Relaxed surfaces of In2SbSe (P4/mmm)

Miller indices refer to the conventional cell with roughly a = 4.2 Å, c = 5.9 Å. A slab's termination, or an adsorbate's site, needn't be the most stable one. Unless it was free, the lattice is the bulk crystal's, which may come from another functional.

A (001) slab (6 In, 3 Sb and 3 Se atoms), relaxed in r2SCAN with the first 4 atoms held:
12
Lattice="4.2326 0 0 0 4.2326 0 0 0 29.1316" pbc="T T F"
In 0 0 13.087
Se 2.116 2.116 13.087
Sb 0 0 16.045
In 2.116 2.116 16.045
Se 2.116 2.116 6.946
In 0 0 7.149
In 2.116 2.116 9.808
Sb 0 0 10.145
Se 2.116 2.116 18.949
In 0 0 19.083
In 2.116 2.116 21.754
Sb 0 0 22.022

A (110) slab (10 In, 5 Sb and 5 Se atoms), relaxed in r2SCAN:
20
Lattice="5.9167 0 0 0 5.9859 0 0 0 26.3117" pbc="T T F"
Sb 2.958 0 6.949
In 2.958 2.993 7.253
In 0 0 7.413
Se 0 2.993 7.372
In 2.958 0 9.993
Se 0 0 10.214
In 0 2.993 10.166
Sb 2.958 2.993 10.244
In 0 0 13.156
Sb 2.958 0 13.156
Se 0 2.993 13.156
In 2.958 2.993 13.156
Se 0 0 16.097
In 0 2.993 16.145
Sb 2.958 2.993 16.068
In 2.958 0 16.319
In 0 0 18.898
Se 0 2.993 18.939
In 2.958 2.993 19.059
Sb 2.958 0 19.362

A (101) slab (20 In, 10 Sb and 10 Se atoms), relaxed in r2SCAN:
40
Lattice="7.2748 0 0 0 8.4653 0 0 0 31.5523" pbc="T T F"
Sb 2.336 8.453 6.951
Se 5.606 5.956 7.238
In 0.745 6.544 8.442
In 4.534 8.062 8.759
In 1.405 1.828 8.904
In 4.951 4.488 9.334
Sb 0.376 4.205 10.131
Se 3.712 2.338 10.292
Sb 7.001 8.446 10.438
Se 3.593 6.35 10.674
In 6.039 2.141 12.304
In 2.312 4.185 12.377
In 5.917 6.485 12.399
In 2.193 8.457 12.381
Se 1.103 2.186 13.954
Sb 4.791 4.289 14.014
Se 1.128 6.324 13.973
Sb 4.731 0.117 14.081
In 7.216 4.181 15.735
In 3.478 6.413 15.691
In 7.108 8.414 15.817
In 3.57 2.181 15.861
Sb 2.257 0.057 17.538
Sb 2.317 4.35 17.471
Se 5.92 2.091 17.579
Se 5.946 6.418 17.599
In 1.131 2.253 19.153
In 4.855 4.224 19.171
In 1.009 6.374 19.249
In 4.736 8.418 19.175
Se 3.456 2.117 20.878
Sb 0.047 4.213 21.114
Se 3.336 6.57 21.261
Sb 6.672 8.438 21.421
In 2.097 0.256 22.218
In 5.644 6.061 22.648
In 2.514 3.829 22.793
In 6.303 2.312 23.11
Se 1.442 1.724 24.314
Sb 4.713 4.22 24.601

A (113) slab (14 In, 7 Sb and 7 Se atoms), relaxed in r2SCAN with the first 12 atoms held:
28
Lattice="5.9859 0 0 2.9929 10.7529 0 0 0 26.6912" pbc="T T F"
In 2.993 9.882 11.287
Sb 5.986 9.882 11.287
Se 2.993 3.256 12.11
In 5.986 3.256 12.11
Sb 2.993 7.382 12.934
In 5.986 7.382 12.934
In 2.993 0.756 13.757
Se 5.986 0.756 13.757
In 2.993 4.883 14.581
Sb 5.986 4.883 14.581
In 2.993 9.01 15.404
Se 5.986 9.01 15.404
Se 5.986 10.007 7.204
In 2.993 10.194 7.549
Se 2.993 7.781 8.779
In 5.986 8.032 9.036
In 2.993 1.252 9.251
Sb 5.986 1.649 9.553
Se 5.986 5.636 10.393
In 2.993 5.634 10.587
In 5.986 2.294 16.069
Sb 2.993 2.334 16.217
Se 2.993 6.57 16.913
In 5.986 6.673 16.925
In 5.986 10.355 17.871
Sb 2.993 10.72 17.856
In 2.993 8.102 19.181
Sb 5.986 7.853 19.527

A (102) slab (24 In, 12 Sb and 12 Se atoms), relaxed in r2SCAN with the first 20 atoms held:
48
Lattice="8.4653 0 0 0 10.328 0 0 0 28.8886" pbc="T T F"
Sb 0 5.084 12.02
Sb 4.233 5.084 12.02
In 0 10.248 12.02
In 4.233 10.248 12.02
In 2.116 3.35 13.232
In 6.349 3.35 13.232
Se 2.116 8.514 13.232
Se 6.349 8.514 13.232
Sb 0 1.615 14.444
Sb 4.233 1.615 14.444
In 0 6.779 14.444
In 4.233 6.779 14.444
Se 2.116 5.044 15.657
Se 6.349 5.044 15.657
In 2.116 10.208 15.657
In 6.349 10.208 15.657
In 0 3.31 16.869
In 4.233 3.31 16.869
Sb 0 8.474 16.869
Sb 4.233 8.474 16.869
Sb 0 1.686 7.147
In 4.233 6.534 7.066
Se 2.263 4.814 8.375
Se 6.203 4.814 8.375
In 1.873 0.051 8.584
In 6.592 0.051 8.584
In 0 3.445 9.437
Sb 4.233 8.814 9.355
In 4.233 3.477 9.696
Sb 0 8.451 9.694
In 2.145 6.632 10.573
In 6.32 6.632 10.573
Se 2.207 1.639 10.824
Se 6.258 1.639 10.824
Se 2.025 1.591 18.065
Se 6.44 1.591 18.065
In 2.087 6.926 18.315
In 6.378 6.926 18.315
Sb 4.233 5.107 19.195
In 0 10.081 19.192
Sb 0 4.744 19.534
In 4.233 10.113 19.452
In 2.36 3.179 20.305
In 6.106 3.179 20.305
Se 1.97 8.744 20.514
Se 6.495 8.744 20.514
Sb 4.233 1.544 21.741
In 0 7.024 21.822

A (111) slab (12 In, 6 Sb and 6 Se atoms), relaxed in r2SCAN with the first 8 atoms held:
24
Lattice="5.9859 0 0 2.9929 6.6306 0 0 0 29.0288" pbc="T T F"
In 2.993 3.929 12.511
Se 5.986 3.929 12.511
Sb 2.993 6.568 13.847
In 5.986 6.568 13.847
Se 2.993 2.578 15.182
In 5.986 2.578 15.182
In 2.993 5.217 16.517
Sb 5.986 5.217 16.517
Se 5.986 6.484 7.243
In 2.993 6.533 7.474
In 2.993 2.338 8.407
Sb 5.986 2.753 8.415
In 5.986 5.297 9.785
Se 2.993 5.283 9.998
In 5.986 1.358 11.046
Sb 2.993 1.259 11.229
In 2.993 1.237 17.821
Se 5.986 1.295 17.817
Sb 2.993 3.952 19.199
In 5.986 3.74 19.493
In 5.986 0.042 20.299
Se 5.986 6.52 20.339
In 2.993 2.281 21.696
Sb 5.986 2.262 22.093

A (112) slab (14 In, 7 Sb and 7 Se atoms), relaxed in r2SCAN with the first 16 atoms held:
28
Lattice="5.9859 0 0 0 8.4165 0 0 0 29.0679" pbc="T T F"
In 0 4.159 11.378
Se 2.993 4.159 11.378
In 0 8.368 11.378
Sb 2.993 8.368 11.378
Se 0 2.031 13.482
In 2.993 2.031 13.482
Sb 0 6.239 13.482
In 2.993 6.239 13.482
In 0 4.11 15.586
Sb 2.993 4.11 15.586
In 0 8.319 15.586
Se 2.993 8.319 15.586
Sb 0 1.982 17.69
In 2.993 1.982 17.69
Se 0 6.19 17.69
In 2.993 6.19 17.69
Se 2.993 7.753 7.282
In 0 8.056 7.451
In 2.993 1.662 8.959
Sb 0 2.085 9.262
Se 0 6.101 9.402
In 2.993 6.224 9.495
Se 2.993 4.086 19.606
In 0 4.165 19.623
Sb 2.993 8.303 19.733
In 0 7.876 19.962
In 2.993 5.995 21.579
Sb 0 5.683 22.026

A (103) slab (28 In, 14 Sb and 14 Se atoms), relaxed in r2SCAN with the first 20 atoms held:
56
Lattice="8.4653 0 0 0 14.0087 0 0 0 26.8538" pbc="T T F"
In 2.116 5.667 11.639
In 6.349 5.667 11.639
In 0 12.671 11.639
In 4.233 12.671 11.639
Sb 0 3.748 12.533
Sb 4.233 3.748 12.533
Se 2.116 10.753 12.533
Se 6.349 10.753 12.533
In 2.116 1.83 13.427
In 6.349 1.83 13.427
In 0 8.834 13.427
In 4.233 8.834 13.427
Se 2.116 6.916 14.321
Se 6.349 6.916 14.321
Sb 0 13.921 14.321
Sb 4.233 13.921 14.321
In 0 4.998 15.215
In 4.233 4.998 15.215
In 2.116 12.002 15.215
In 6.349 12.002 15.215
Sb 0.019 1.222 7.143
Se 1.435 7.815 7.056
In 3.91 6.361 7.801
In 6.555 13.426 8.283
In 1.91 13.455 8.349
In 0.192 6.046 8.423
Se 6.595 4.506 8.817
Sb 4.219 11.742 8.801
Se 2.142 4.348 9.015
Sb 0.013 11.348 9.065
In 2.036 9.265 9.393
In 4.306 2.406 9.71
In 8.424 2.553 9.691
In 6.296 9.613 10.005
Sb 4.191 7.645 10.735
Se 6.474 0.529 10.845
Se 2.156 0.59 10.85
Sb 8.402 7.625 10.856
Se 2.242 3.131 16.009
Se 6.389 3.07 16.004
Sb 4.17 10.044 15.998
Sb 8.424 10.024 16.119
In 2.063 8.056 16.848
In 0.074 1.254 17.144
In 4.191 1.107 17.162
In 6.269 8.404 17.461
Sb 4.245 6.321 17.788
Se 6.374 13.321 17.839
Se 2.363 13.162 18.037
Sb 8.452 5.927 18.053
In 4.425 11.623 18.431
In 6.143 4.214 18.505
In 2.323 4.243 18.571
In 8.143 11.308 19.053
Sb 4.252 2.439 19.711
Se 5.668 9.854 19.797

A (111) slab (24 In, 12 Sb and 12 Se atoms), relaxed in r2SCAN with the first 20 atoms held:
48
Lattice="5.9859 0 0 0 13.2611 0 0 0 30.3641" pbc="T T F"
Se 0 3.929 12.511
In 2.993 3.929 12.511
In 0 10.559 12.511
Se 2.993 10.559 12.511
In 0 6.568 13.847
Sb 2.993 6.568 13.847
Sb 0 13.199 13.847
In 2.993 13.199 13.847
In 0 2.578 15.182
Se 2.993 2.578 15.182
Se 0 9.208 15.182
In 2.993 9.208 15.182
Sb 0 5.217 16.517
In 2.993 5.217 16.517
In 0 11.848 16.517
Sb 2.993 11.848 16.517
Se 0 1.227 17.853
In 2.993 1.227 17.853
In 0 7.857 17.853
Se 2.993 7.857 17.853
Se 2.993 -0.001 7.284
In 0 0.067 7.42
Sb 0 2.951 8.266
Sb 2.993 9.289 8.397
In 2.993 2.5 8.507
In 0 9.44 8.625
In 2.993 11.867 9.688
Se 0 11.92 9.927
Se 2.993 5.248 10.037
In 0 5.183 10.063
In 0 1.475 10.985
In 2.993 7.913 10.974
Sb 2.993 1.216 11.215
Sb 0 7.881 11.179
Sb 0 10.569 19.149
Sb 2.993 3.905 19.185
In 0 3.873 19.39
In 2.993 10.311 19.38
Se 0 6.538 20.327
In 2.993 6.603 20.301
Se 2.993 13.127 20.437
In 0 13.18 20.676
In 2.993 2.346 21.74
In 0 9.286 21.857
Sb 0 2.497 21.967
Sb 2.993 8.835 22.098
In 2.993 11.719 22.944
Se 0 11.786 23.081
